Relaxed structures from a DFT study of Cr on Fe's site at the 1/2⟨111⟩ edge dislocation in Fe (Im-3m)

They can include metastable forms and reference structures, such as a clean host or a free molecule. Learned potentials proposed many of the starting structures, and made any amorphous part.

The defect in the dipole's cell (CrFe413, net moment 941.9 μB), relaxed in RPBE with the first 233 atoms held:
414
Lattice="28.8571 0 0 0.4601 24.302 -2.3368 0 0 7.0104" pbc="T T T"
Fe 10.342 15.411 -1.198
Fe 5.468 15.49 -1.177
Fe 7.91 15.481 -1.188
Fe 5.448 19.534 -1.18
Fe 7.968 19.529 -1.183
Fe 10.491 19.472 -1.189
Fe 13.246 23.34 -1.177
Fe 2.821 23.474 -1.182
Fe 5.424 23.541 -1.181
Fe 8.023 23.536 -1.177
Fe 10.628 23.46 -1.176
Fe 2.915 5.142 -0.064
Fe 28.783 9.1 -0.054
Fe 2.311 9.251 -0.061
Fe 13.74 0.964 -0.013
Fe 0.549 1.071 -0.01
Fe 11.109 1.099 -0.01
Fe 3.186 1.189 -0.013
Fe 5.828 1.248 -0.012
Fe 8.47 1.211 -0.008
Fe 16.495 4.833 -0.001
Fe 19.018 4.776 -0.006
Fe 21.538 4.771 -0.01
Fe 24.061 4.819 -0.016
Fe 13.961 4.927 0.011
Fe 26.592 4.905 -0.027
Fe 0.289 5.014 -0.045
Fe 11.392 5.044 0.03
Fe 5.758 5.228 -0.026
Fe 8.711 5.183 0.043
Fe 14.227 9.005 0.023
Fe 11.831 9.144 0.037
Fe 9.452 9.302 0.034
Fe 4.689 9.391 -0.038
Fe 7.072 9.419 0.002
Fe 11.911 13.28 -0.021
Fe 4.665 13.447 -0.009
Fe 9.506 13.398 -0.017
Fe 7.088 13.461 -0.014
Fe 12.044 17.389 -0.044
Fe 4.634 17.507 -0.006
Fe 7.11 17.518 -0.016
Fe 9.582 17.476 -0.026
Fe 12.287 21.405 -0.013
Fe 4.582 21.529 -0.014
Fe 7.143 21.545 -0.011
Fe 9.708 21.5 -0.01
Fe 3.989 7.301 1.024
Fe 23.175 6.814 1.149
Fe 25.643 6.891 1.134
Fe 28.095 6.998 1.107
Fe 1.65 7.131 1.064
Fe 3.871 11.389 1.146
Fe 11.15 15.378 1.134
Fe 8.722 15.464 1.146
Fe 11.333 19.443 1.145
Fe 18.134 2.784 1.157
Fe 20.696 2.759 1.159
Fe 23.259 2.795 1.161
Fe 15.561 2.864 1.159
Fe 25.834 2.881 1.157
Fe 12.964 2.98 1.162
Fe 28.434 2.996 1.153
Fe 2.218 3.128 1.152
Fe 10.323 3.118 1.163
Fe 4.911 3.227 1.159
Fe 7.631 3.224 1.157
Fe 18.226 6.809 1.169
Fe 20.7 6.785 1.16
Fe 15.76 6.883 1.184
Fe 13.311 6.99 1.209
Fe 6.277 7.383 1.156
Fe 13.477 11.117 1.171
Fe 11.085 11.263 1.173
Fe 6.279 11.443 1.156
Fe 8.687 11.389 1.167
Fe 3.842 15.461 1.167
Fe 6.282 15.494 1.156
Fe 3.766 19.508 1.161
Fe 6.288 19.538 1.156
Fe 8.808 19.515 1.152
Fe 14.122 23.295 1.16
Fe 1.079 23.402 1.155
Fe 11.499 23.423 1.161
Fe 3.69 23.502 1.155
Fe 6.29 23.548 1.157
Fe 8.89 23.518 1.16
Fe 10.902 7.126 1.251
Fe 8.564 7.299 1.29
Fe 14.614 0.921 2.323
Fe 27.654 0.986 2.328
Fe 1.427 1.114 2.326
Fe 11.988 1.054 2.325
Fe 4.066 1.218 2.324
Fe 6.708 1.246 2.328
Fe 9.35 1.18 2.329
Fe 17.337 4.809 2.334
Fe 19.858 4.768 2.329
Fe 22.378 4.782 2.325
Fe 24.903 4.844 2.318
Fe 14.808 4.893 2.343
Fe 27.439 4.939 2.305
Fe 1.152 5.053 2.284
Fe 3.833 5.187 2.271
Fe 6.786 5.226 2.34
Fe 0.723 9.148 2.278
Fe 3.103 9.303 2.28
Fe 5.483 9.419 2.311
Fe 12.71 13.235 2.315
Fe 3.054 13.396 2.331
Fe 7.895 13.448 2.322
Fe 10.309 13.363 2.319
Fe 5.472 13.461 2.327
Fe 5.46 17.516 2.328
Fe 7.935 17.51 2.319
Fe 10.404 17.451 2.306
Fe 13.153 21.365 2.323
Fe 2.87 21.486 2.324
Fe 5.436 21.541 2.324
Fe 7.997 21.536 2.327
Fe 10.565 21.472 2.327
Fe 12.255 5.003 2.36
Fe 9.629 5.136 2.378
Fe 15.03 8.964 2.354
Fe 12.627 9.095 2.37
Fe 10.243 9.249 2.376
Fe 7.866 9.39 2.351
Fe 28.905 7.039 3.431
Fe 2.44 7.182 3.382
Fe 4.756 7.35 3.377
Fe 16.42 2.832 3.494
Fe 18.988 2.769 3.494
Fe 21.55 2.764 3.497
Fe 24.116 2.819 3.496
Fe 13.833 2.939 3.498
Fe 26.697 2.917 3.492
Fe 0.451 3.039 3.488
Fe 11.209 3.071 3.5
Fe 3.111 3.171 3.49
Fe 5.817 3.244 3.495
Fe 8.532 3.199 3.496
Fe 19.05 6.795 3.502
Fe 21.525 6.789 3.493
Fe 23.999 6.835 3.481
Fe 16.581 6.854 3.515
Fe 26.463 6.924 3.462
Fe 14.125 6.951 3.536
Fe 11.882 11.214 3.51
Fe 2.27 11.309 3.478
Fe 4.673 11.418 3.485
Fe 7.082 11.437 3.497
Fe 9.487 11.352 3.507
Fe 11.955 15.34 3.467
Fe 9.533 15.44 3.479
Fe 4.654 15.479 3.5
Fe 7.096 15.491 3.49
Fe 12.178 19.412 3.478
Fe 4.607 19.524 3.496
Fe 7.127 19.537 3.492
Fe 9.649 19.496 3.487
Fe 1.951 23.44 3.492
Fe 12.372 23.383 3.498
Fe 4.557 23.525 3.493
Fe 7.157 23.547 3.496
Fe 9.758 23.492 3.498
Fe 11.698 7.077 3.571
Fe 9.333 7.237 3.621
Fe 7.034 7.377 3.561
Fe 28.29 4.976 4.635
Fe 2.024 5.096 4.615
Fe 4.773 5.219 4.62
Fe 1.518 9.198 4.612
Fe 3.895 9.351 4.624
Fe 11.225 17.422 4.637
Fe 15.487 0.881 4.66
Fe 12.864 1.009 4.661
Fe 28.53 1.028 4.664
Fe 10.23 1.141 4.664
Fe 2.307 1.154 4.661
Fe 4.947 1.239 4.66
Fe 7.589 1.234 4.666
Fe 18.177 4.79 4.668
Fe 20.698 4.767 4.664
Fe 23.219 4.798 4.66
Fe 15.652 4.861 4.676
Fe 25.747 4.873 4.651
Fe 13.11 4.964 4.69
Fe 10.52 5.088 4.71
Fe 7.771 5.216 4.704
Fe 15.835 8.926 4.686
Fe 13.426 9.048 4.701
Fe 11.036 9.196 4.713
Fe 6.278 9.429 4.661
Fe 8.66 9.35 4.698
Fe 11.11 13.323 4.654
Fe 3.859 13.425 4.666
Fe 8.701 13.426 4.658
Fe 6.28 13.466 4.662
Fe 3.81 17.491 4.672
Fe 6.285 17.52 4.662
Fe 8.759 17.496 4.652
Fe 11.425 21.441 4.663
Fe 3.726 21.51 4.661
Fe 6.29 21.546 4.662
Fe 8.852 21.521 4.665
Fe 3.219 7.24 5.703
Fe 17.278 2.805 5.83
Fe 19.842 2.76 5.832
Fe 22.404 2.776 5.834
Fe 24.974 2.848 5.832
Fe 14.699 2.899 5.833
Fe 12.089 3.024 5.836
Fe 27.563 2.955 5.827
Fe 1.332 3.083 5.825
Fe 4.009 3.205 5.829
Fe 6.725 3.243 5.831
Fe 9.43 3.163 5.835
Fe 17.403 6.829 5.847
Fe 19.875 6.787 5.836
Fe 22.351 6.799 5.826
Fe 24.822 6.861 5.813
Fe 27.28 6.96 5.791
Fe 0.853 7.084 5.754
Fe 5.519 7.377 5.761
Fe 12.679 11.165 5.846
Fe 10.287 11.309 5.845
Fe 3.07 11.352 5.816
Fe 5.476 11.437 5.826
Fe 7.885 11.418 5.837
Fe 14.941 6.915 5.864
Fe 12.502 7.032 5.894
Fe 10.112 7.178 5.942
Fe 7.797 7.349 5.946
Fe 19.915 14.887 -1.198
Fe 22.299 14.908 -1.153
Fe 17.536 15.009 -1.228
Fe 15.155 15.163 -1.227
Fe 0.609 15.337 -1.152
Fe 12.758 15.3 -1.212
Fe 3.032 15.437 -1.166
Fe 18.258 19.127 -1.234
Fe 21.201 19.072 -1.17
Fe 15.587 19.263 -1.22
Fe 0.394 19.402 -1.163
Fe 13.023 19.377 -1.201
Fe 2.925 19.487 -1.174
Fe 18.514 23.095 -1.181
Fe 21.156 23.054 -1.179
Fe 23.796 23.115 -1.178
Fe 15.875 23.208 -1.179
Fe 26.434 23.234 -1.18
Fe 29.063 23.363 -1.182
Fe 24.673 15.056 -1.127
Fe 27.061 15.207 -1.134
Fe 24.062 19.161 -1.135
Fe 26.696 19.293 -1.145
Fe 19.193 16.961 -0.128
Fe 16.875 17.132 -0.12
Fe 14.484 17.273 -0.073
Fe 16.358 0.845 -0.013
Fe 18.963 0.768 -0.013
Fe 21.561 0.762 -0.009
Fe 24.164 0.832 -0.008
Fe 26.779 0.944 -0.009
Fe 19.074 8.823 -0.001
Fe 21.516 8.813 -0.012
Fe 16.642 8.893 0.009
Fe 23.955 8.867 -0.024
Fe 26.379 8.968 -0.038
Fe 19.099 12.887 -0.018
Fe 21.512 12.866 -0.004
Fe 23.919 12.947 -0.001
Fe 16.698 12.998 -0.026
Fe 14.306 13.14 -0.026
Fe 26.315 13.089 0.005
Fe 28.707 13.234 0.001
Fe 2.251 13.361 -0.005
Fe 21.472 16.916 0.024
Fe 28.566 17.347 0.031
Fe 2.166 17.445 0.008
Fe 17.549 21.145 -0.015
Fe 20.252 21.058 -0.012
Fe 22.97 21.094 -0.012
Fe 25.649 21.222 -0.007
Fe 14.893 21.282 -0.016
Fe 28.278 21.352 -0.007
Fe 2.012 21.458 -0.012
Fe 23.779 17.066 0.117
Fe 26.138 17.223 0.07
Fe 25.537 10.984 1.15
Fe 27.936 11.119 1.144
Fe 1.472 11.263 1.141
Fe 18.327 14.959 1.118
Fe 15.951 15.114 1.107
Fe 13.559 15.257 1.12
Fe 19.187 19.092 1.114
Fe 16.457 19.22 1.111
Fe 13.873 19.34 1.13
Fe 20.704 10.838 1.16
Fe 18.282 10.879 1.164
Fe 23.127 10.877 1.154
Fe 15.874 10.983 1.167
Fe 20.703 14.869 1.151
Fe 23.091 14.959 1.199
Fe 25.468 15.111 1.211
Fe 27.862 15.253 1.197
Fe 1.414 15.374 1.18
Fe 22.19 19.081 1.196
Fe 24.954 19.208 1.205
Fe 27.553 19.333 1.185
Fe 1.24 19.434 1.17
Fe 19.395 23.069 1.155
Fe 22.035 23.063 1.16
Fe 24.676 23.15 1.158
Fe 16.755 23.165 1.157
Fe 27.311 23.278 1.156
Fe 19.992 16.931 2.242
Fe 17.67 17.081 2.2
Fe 17.227 0.814 2.324
Fe 19.829 0.757 2.325
Fe 22.427 0.779 2.329
Fe 25.034 0.866 2.329
Fe 19.888 8.813 2.332
Fe 22.331 8.825 2.32
Fe 17.451 8.864 2.342
Fe 24.765 8.897 2.308
Fe 27.182 9.009 2.293
Fe 19.903 12.869 2.323
Fe 22.312 12.887 2.333
Fe 17.497 12.957 2.313
Fe 24.714 13 2.342
Fe 15.103 13.092 2.31
Fe 27.109 13.14 2.341
Fe 0.649 13.279 2.336
Fe 15.289 17.23 2.25
Fe 12.862 17.353 2.285
Fe 2.988 17.471 2.339
Fe 21.162 21.048 2.321
Fe 18.445 21.107 2.324
Fe 23.866 21.126 2.33
Fe 15.772 21.237 2.32
Fe 26.531 21.267 2.33
Fe 29.145 21.39 2.329
Cr 22.239 16.932 2.425
Fe 24.539 17.13 2.443
Fe 26.942 17.269 2.39
Fe 0.529 17.383 2.359
Fe 16.744 15.062 3.443
Fe 17.34 19.177 3.445
Fe 21.512 10.841 3.494
Fe 16.675 10.943 3.502
Fe 19.088 10.856 3.499
Fe 23.932 10.909 3.488
Fe 26.338 11.026 3.484
Fe 14.275 11.07 3.506
Fe 28.734 11.167 3.479
Fe 19.122 14.922 3.462
Fe 21.505 14.878 3.508
Fe 23.888 14.997 3.545
Fe 14.359 15.211 3.451
Fe 26.262 15.159 3.544
Fe 28.663 15.297 3.527
Fe 2.223 15.408 3.512
Fe 20.153 19.073 3.476
Fe 23.156 19.118 3.54
Fe 14.726 19.303 3.46
Fe 25.833 19.254 3.536
Fe 28.403 19.368 3.516
Fe 2.083 19.463 3.503
Fe 17.634 23.127 3.493
Fe 20.276 23.056 3.492
Fe 22.916 23.083 3.496
Fe 25.556 23.192 3.494
Fe 14.997 23.252 3.496
Fe 28.188 23.32 3.492
Fe 18.431 17.015 4.527
Fe 25.573 8.93 4.64
Fe 27.984 9.053 4.625
Fe 15.9 13.045 4.647
Fe 13.508 13.188 4.649
Fe 16.086 17.182 4.57
Fe 13.674 17.314 4.612
Fe 18.096 0.787 4.66
Fe 20.695 0.755 4.664
Fe 23.295 0.802 4.666
Fe 25.906 0.903 4.666
Fe 18.262 8.84 4.676
Fe 20.702 8.809 4.665
Fe 23.144 8.842 4.653
Fe 18.295 12.917 4.652
Fe 20.702 12.853 4.667
Fe 23.114 12.916 4.67
Fe 25.515 13.041 4.68
Fe 27.908 13.187 4.677
Fe 1.449 13.322 4.671
Fe 20.712 16.904 4.65
Fe 27.753 17.309 4.716
Fe 1.344 17.416 4.689
Fe 19.347 21.081 4.663
Fe 22.071 21.065 4.656
Fe 16.657 21.191 4.659
Fe 24.765 21.178 4.667
Fe 14.02 21.325 4.658
Fe 27.407 21.311 4.667
Fe 1.151 21.426 4.664
Fe 23.002 17.006 4.8
Fe 25.341 17.175 4.756
Fe 19.894 10.838 5.837
Fe 17.478 10.908 5.838
Fe 22.32 10.855 5.829
Fe 24.737 10.939 5.822
Fe 15.074 11.025 5.842
Fe 27.138 11.071 5.819
Fe 0.675 11.215 5.815

The defect in the dipole's cell (CrFe413, net moment 942.5 μB), relaxed in RPBE with the first 234 atoms held:
414
Lattice="28.8571 0 0 0.4601 24.302 -2.3368 0 0 7.0104" pbc="T T T"
Fe 3.03 15.437 -1.166
Fe 10.342 15.411 -1.198
Fe 5.468 15.49 -1.177
Fe 7.91 15.481 -1.188
Fe 2.925 19.487 -1.174
Fe 5.448 19.534 -1.18
Fe 7.968 19.529 -1.183
Fe 10.491 19.472 -1.189
Fe 26.437 23.235 -1.18
Fe 13.246 23.34 -1.177
Fe 29.063 23.362 -1.181
Fe 2.821 23.474 -1.182
Fe 5.424 23.541 -1.181
Fe 8.023 23.536 -1.177
Fe 10.628 23.46 -1.176
Fe 2.915 5.142 -0.064
Fe 28.783 9.1 -0.054
Fe 2.311 9.251 -0.061
Fe 16.358 0.844 -0.014
Fe 18.963 0.768 -0.012
Fe 21.562 0.764 -0.009
Fe 24.165 0.832 -0.008
Fe 26.78 0.944 -0.008
Fe 13.74 0.964 -0.013
Fe 0.549 1.071 -0.01
Fe 11.109 1.099 -0.01
Fe 3.186 1.189 -0.013
Fe 5.828 1.248 -0.012
Fe 8.47 1.211 -0.008
Fe 16.495 4.833 -0.001
Fe 19.018 4.776 -0.006
Fe 21.538 4.771 -0.01
Fe 24.061 4.819 -0.016
Fe 13.961 4.927 0.011
Fe 26.592 4.905 -0.027
Fe 0.289 5.014 -0.045
Fe 11.392 5.044 0.03
Fe 5.758 5.228 -0.026
Fe 8.711 5.183 0.043
Fe 11.831 9.144 0.037
Fe 9.452 9.302 0.034
Fe 4.689 9.391 -0.038
Fe 7.072 9.419 0.002
Fe 2.25 13.361 -0.005
Fe 4.665 13.447 -0.009
Fe 9.506 13.398 -0.017
Fe 7.088 13.461 -0.014
Fe 2.163 17.444 0.007
Fe 4.634 17.507 -0.006
Fe 7.11 17.518 -0.016
Fe 9.582 17.476 -0.026
Fe 28.28 21.35 -0.007
Fe 12.287 21.405 -0.013
Fe 2.012 21.458 -0.012
Fe 4.582 21.529 -0.014
Fe 7.143 21.545 -0.011
Fe 9.708 21.5 -0.01
Fe 3.989 7.301 1.024
Fe 28.095 6.998 1.107
Fe 1.65 7.131 1.064
Fe 1.472 11.263 1.141
Fe 3.871 11.389 1.146
Fe 8.722 15.464 1.146
Fe 11.333 19.443 1.145
Fe 18.134 2.784 1.157
Fe 20.696 2.759 1.159
Fe 23.259 2.795 1.161
Fe 15.561 2.864 1.159
Fe 25.834 2.881 1.157
Fe 12.964 2.98 1.162
Fe 28.434 2.996 1.153
Fe 2.218 3.128 1.152
Fe 10.323 3.118 1.163
Fe 4.911 3.227 1.159
Fe 7.631 3.224 1.157
Fe 13.311 6.99 1.209
Fe 6.277 7.383 1.156
Fe 11.085 11.263 1.173
Fe 6.279 11.443 1.156
Fe 8.687 11.389 1.167
Fe 3.842 15.461 1.167
Fe 6.282 15.494 1.156
Fe 1.239 19.433 1.169
Fe 3.766 19.508 1.161
Fe 6.288 19.538 1.156
Fe 8.808 19.515 1.152
Fe 14.122 23.295 1.16
Fe 27.313 23.277 1.156
Fe 1.079 23.402 1.155
Fe 11.499 23.423 1.161
Fe 3.69 23.502 1.155
Fe 6.29 23.548 1.157
Fe 8.89 23.518 1.16
Fe 10.902 7.126 1.251
Fe 8.564 7.299 1.29
Fe 17.228 0.813 2.323
Fe 19.829 0.758 2.326
Fe 22.429 0.78 2.329
Fe 14.614 0.921 2.323
Fe 25.035 0.866 2.329
Fe 27.654 0.986 2.328
Fe 1.427 1.114 2.326
Fe 11.988 1.054 2.325
Fe 4.066 1.218 2.324
Fe 6.708 1.246 2.328
Fe 9.35 1.18 2.329
Fe 17.337 4.809 2.334
Fe 19.858 4.768 2.329
Fe 22.378 4.782 2.325
Fe 24.903 4.844 2.318
Fe 14.808 4.893 2.343
Fe 27.439 4.939 2.305
Fe 1.152 5.053 2.284
Fe 3.833 5.187 2.271
Fe 6.786 5.226 2.34
Fe 0.723 9.148 2.278
Fe 3.103 9.303 2.28
Fe 5.483 9.419 2.311
Fe 3.054 13.396 2.331
Fe 7.895 13.448 2.322
Fe 10.309 13.363 2.319
Fe 5.472 13.461 2.327
Fe 2.986 17.47 2.34
Fe 5.46 17.516 2.328
Fe 7.935 17.51 2.319
Fe 10.404 17.451 2.306
Fe 13.153 21.365 2.323
Fe 29.146 21.389 2.329
Fe 2.87 21.486 2.324
Fe 5.436 21.541 2.324
Fe 7.997 21.536 2.327
Fe 10.565 21.472 2.327
Fe 12.255 5.003 2.36
Fe 9.629 5.136 2.378
Fe 12.627 9.095 2.37
Fe 10.243 9.249 2.376
Fe 7.866 9.39 2.351
Fe 28.905 7.039 3.431
Fe 2.44 7.182 3.382
Fe 4.756 7.35 3.377
Fe 16.42 2.832 3.494
Fe 18.988 2.769 3.494
Fe 21.55 2.764 3.497
Fe 24.116 2.819 3.496
Fe 13.833 2.939 3.498
Fe 26.697 2.917 3.492
Fe 0.451 3.039 3.488
Fe 11.209 3.071 3.5
Fe 3.111 3.171 3.49
Fe 5.817 3.244 3.495
Fe 8.532 3.199 3.496
Fe 14.125 6.951 3.536
Fe 2.27 11.309 3.478
Fe 4.673 11.418 3.485
Fe 7.082 11.437 3.497
Fe 9.487 11.352 3.507
Fe 2.22 15.408 3.512
Fe 9.533 15.44 3.479
Fe 4.654 15.479 3.5
Fe 7.096 15.491 3.49
Fe 2.083 19.462 3.503
Fe 4.607 19.524 3.496
Fe 7.127 19.537 3.492
Fe 9.649 19.496 3.487
Fe 14.999 23.25 3.496
Fe 28.189 23.32 3.493
Fe 1.951 23.44 3.492
Fe 12.372 23.383 3.498
Fe 4.557 23.525 3.493
Fe 7.157 23.547 3.496
Fe 9.758 23.492 3.498
Fe 11.698 7.077 3.571
Fe 9.333 7.237 3.621
Fe 7.034 7.377 3.561
Fe 28.29 4.976 4.635
Fe 2.024 5.096 4.615
Fe 4.773 5.219 4.62
Fe 1.518 9.198 4.612
Fe 3.895 9.351 4.624
Fe 18.096 0.787 4.66
Fe 20.696 0.757 4.663
Fe 23.297 0.803 4.665
Fe 15.487 0.881 4.66
Fe 25.907 0.903 4.666
Fe 12.864 1.009 4.661
Fe 28.53 1.028 4.664
Fe 10.23 1.141 4.664
Fe 2.307 1.154 4.661
Fe 4.947 1.239 4.66
Fe 7.589 1.234 4.666
Fe 18.177 4.79 4.668
Fe 20.698 4.767 4.664
Fe 23.219 4.798 4.66
Fe 15.652 4.861 4.676
Fe 25.747 4.873 4.651
Fe 13.11 4.964 4.69
Fe 10.52 5.088 4.71
Fe 7.771 5.216 4.704
Fe 11.036 9.196 4.713
Fe 6.278 9.429 4.661
Fe 8.66 9.35 4.698
Fe 3.859 13.425 4.666
Fe 8.701 13.426 4.658
Fe 6.28 13.466 4.662
Fe 3.81 17.491 4.672
Fe 6.285 17.52 4.662
Fe 8.759 17.496 4.652
Fe 1.152 21.425 4.664
Fe 11.425 21.441 4.663
Fe 3.726 21.51 4.661
Fe 6.29 21.546 4.662
Fe 8.852 21.521 4.665
Fe 3.219 7.24 5.703
Fe 17.278 2.805 5.83
Fe 19.842 2.76 5.832
Fe 22.404 2.776 5.834
Fe 24.974 2.848 5.832
Fe 14.699 2.899 5.833
Fe 12.089 3.024 5.836
Fe 27.563 2.955 5.827
Fe 1.332 3.083 5.825
Fe 4.009 3.205 5.829
Fe 6.725 3.243 5.831
Fe 9.43 3.163 5.835
Fe 27.28 6.96 5.791
Fe 0.853 7.084 5.754
Fe 5.519 7.377 5.761
Fe 10.287 11.309 5.845
Fe 3.07 11.352 5.816
Fe 5.476 11.437 5.826
Fe 7.885 11.418 5.837
Fe 12.502 7.032 5.894
Fe 10.112 7.178 5.942
Fe 7.797 7.349 5.946
Fe 19.91 14.885 -1.197
Fe 17.53 15.004 -1.227
Fe 15.15 15.161 -1.23
Fe 0.609 15.337 -1.152
Fe 12.756 15.3 -1.213
Fe 18.274 19.123 -1.232
Fe 21.22 19.08 -1.16
Fe 15.593 19.261 -1.221
Fe 0.395 19.401 -1.163
Fe 13.024 19.378 -1.201
Fe 18.516 23.093 -1.182
Fe 21.159 23.058 -1.178
Fe 23.8 23.117 -1.177
Fe 15.877 23.206 -1.179
Fe 22.3 14.916 -1.142
Fe 24.674 15.056 -1.122
Fe 27.061 15.207 -1.134
Fe 24.072 19.167 -1.127
Fe 26.699 19.294 -1.144
Fe 19.188 16.959 -0.128
Fe 16.873 17.127 -0.124
Fe 14.481 17.273 -0.076
Fe 19.075 8.824 -0.001
Fe 21.517 8.812 -0.013
Fe 16.642 8.892 0.009
Fe 23.955 8.868 -0.024
Fe 14.226 9.004 0.023
Fe 26.379 8.969 -0.037
Fe 19.099 12.886 -0.018
Fe 21.511 12.865 -0.005
Fe 16.699 12.997 -0.027
Fe 23.917 12.956 0.006
Fe 14.304 13.139 -0.027
Fe 26.315 13.09 0.007
Fe 28.707 13.233 0.001
Fe 11.909 13.28 -0.022
Fe 28.564 17.347 0.03
Fe 12.041 17.389 -0.045
Fe 17.556 21.143 -0.014
Fe 20.26 21.063 -0.009
Fe 22.978 21.102 -0.009
Fe 25.655 21.224 -0.005
Fe 14.897 21.28 -0.016
Fe 21.475 16.928 0.061
Fe 23.77 17.068 0.119
Fe 26.137 17.225 0.068
Fe 23.176 6.814 1.149
Fe 25.644 6.89 1.133
Fe 27.936 11.119 1.145
Fe 18.324 14.955 1.113
Fe 15.94 15.111 1.105
Fe 13.55 15.257 1.118
Fe 11.147 15.378 1.134
Fe 19.215 19.087 1.121
Fe 16.465 19.217 1.111
Fe 13.874 19.341 1.129
Fe 18.226 6.808 1.17
Fe 20.7 6.784 1.159
Fe 15.76 6.882 1.185
Fe 20.705 10.839 1.159
Fe 18.284 10.881 1.163
Fe 23.126 10.884 1.156
Fe 15.874 10.981 1.167
Fe 25.537 10.985 1.151
Fe 13.476 11.116 1.171
Cr 20.707 14.879 1.16
Fe 23.089 14.957 1.205
Fe 25.474 15.111 1.212
Fe 27.867 15.254 1.197
Fe 1.415 15.374 1.179
Fe 22.218 19.086 1.198
Fe 24.964 19.212 1.206
Fe 27.554 19.331 1.187
Fe 19.397 23.071 1.155
Fe 22.04 23.067 1.16
Fe 16.757 23.163 1.157
Fe 24.68 23.152 1.159
Fe 17.645 17.068 2.197
Fe 15.281 17.229 2.248
Fe 19.888 8.811 2.332
Fe 22.331 8.826 2.32
Fe 17.451 8.863 2.343
Fe 24.765 8.897 2.309
Fe 27.183 9.01 2.294
Fe 19.901 12.864 2.323
Fe 22.312 12.888 2.336
Fe 17.495 12.953 2.312
Fe 24.714 12.999 2.345
Fe 15.099 13.089 2.31
Fe 27.11 13.14 2.343
Fe 12.708 13.234 2.314
Fe 0.65 13.279 2.336
Fe 19.938 16.928 2.262
Fe 12.858 17.354 2.284
Fe 18.455 21.106 2.325
Fe 21.172 21.063 2.325
Fe 23.877 21.136 2.33
Fe 15.777 21.234 2.321
Fe 26.536 21.268 2.332
Fe 15.029 8.963 2.354
Fe 22.226 16.96 2.448
Fe 24.543 17.126 2.44
Fe 26.939 17.268 2.391
Fe 0.524 17.382 2.359
Fe 16.74 15.056 3.44
Fe 14.354 15.21 3.449
Fe 17.358 19.17 3.444
Fe 19.05 6.793 3.503
Fe 21.526 6.787 3.493
Fe 24 6.834 3.481
Fe 16.58 6.853 3.516
Fe 26.463 6.924 3.463
Fe 21.512 10.847 3.491
Fe 16.673 10.94 3.504
Fe 19.086 10.851 3.503
Fe 23.932 10.91 3.491
Fe 26.338 11.027 3.486
Fe 14.273 11.069 3.507
Fe 11.881 11.214 3.51
Fe 28.734 11.167 3.48
Fe 19.114 14.914 3.461
Fe 21.503 14.886 3.517
Fe 23.884 15.005 3.546
Fe 26.266 15.16 3.546
Fe 11.952 15.341 3.467
Fe 28.661 15.296 3.528
Fe 20.217 19.081 3.479
Fe 23.157 19.121 3.55
Fe 14.729 19.303 3.46
Fe 25.835 19.254 3.537
Fe 12.177 19.412 3.478
Fe 28.404 19.367 3.517
Fe 17.636 23.125 3.492
Fe 20.278 23.059 3.493
Fe 22.921 23.087 3.497
Fe 25.559 23.193 3.495
Fe 18.419 17.003 4.532
Fe 25.574 8.931 4.641
Fe 27.984 9.053 4.625
Fe 15.899 13.042 4.645
Fe 13.506 13.187 4.649
Fe 16.081 17.179 4.567
Fe 13.672 17.315 4.611
Fe 11.224 17.422 4.637
Fe 18.261 8.836 4.679
Fe 20.703 8.809 4.665
Fe 23.146 8.84 4.65
Fe 15.834 8.925 4.687
Fe 13.425 9.048 4.702
Fe 18.3 12.919 4.653
Fe 20.706 12.862 4.664
Fe 23.112 12.921 4.677
Fe 25.514 13.044 4.683
Fe 27.908 13.187 4.677
Fe 1.449 13.322 4.671
Fe 11.11 13.323 4.654
Fe 20.707 16.919 4.667
Fe 27.749 17.309 4.714
Fe 1.343 17.415 4.688
Fe 19.356 21.08 4.663
Fe 22.077 21.078 4.663
Fe 16.664 21.187 4.658
Fe 24.769 21.179 4.669
Fe 14.022 21.325 4.659
Fe 27.41 21.311 4.668
Fe 22.995 17.005 4.797
Fe 25.336 17.176 4.76
Fe 17.402 6.827 5.848
Fe 19.875 6.785 5.837
Fe 22.351 6.797 5.826
Fe 24.823 6.86 5.813
Fe 19.897 10.846 5.838
Fe 17.478 10.907 5.838
Fe 22.323 10.853 5.826
Fe 24.738 10.944 5.825
Fe 15.073 11.024 5.842
Fe 27.138 11.072 5.821
Fe 0.675 11.215 5.815
Fe 12.679 11.165 5.846
Fe 14.941 6.915 5.865
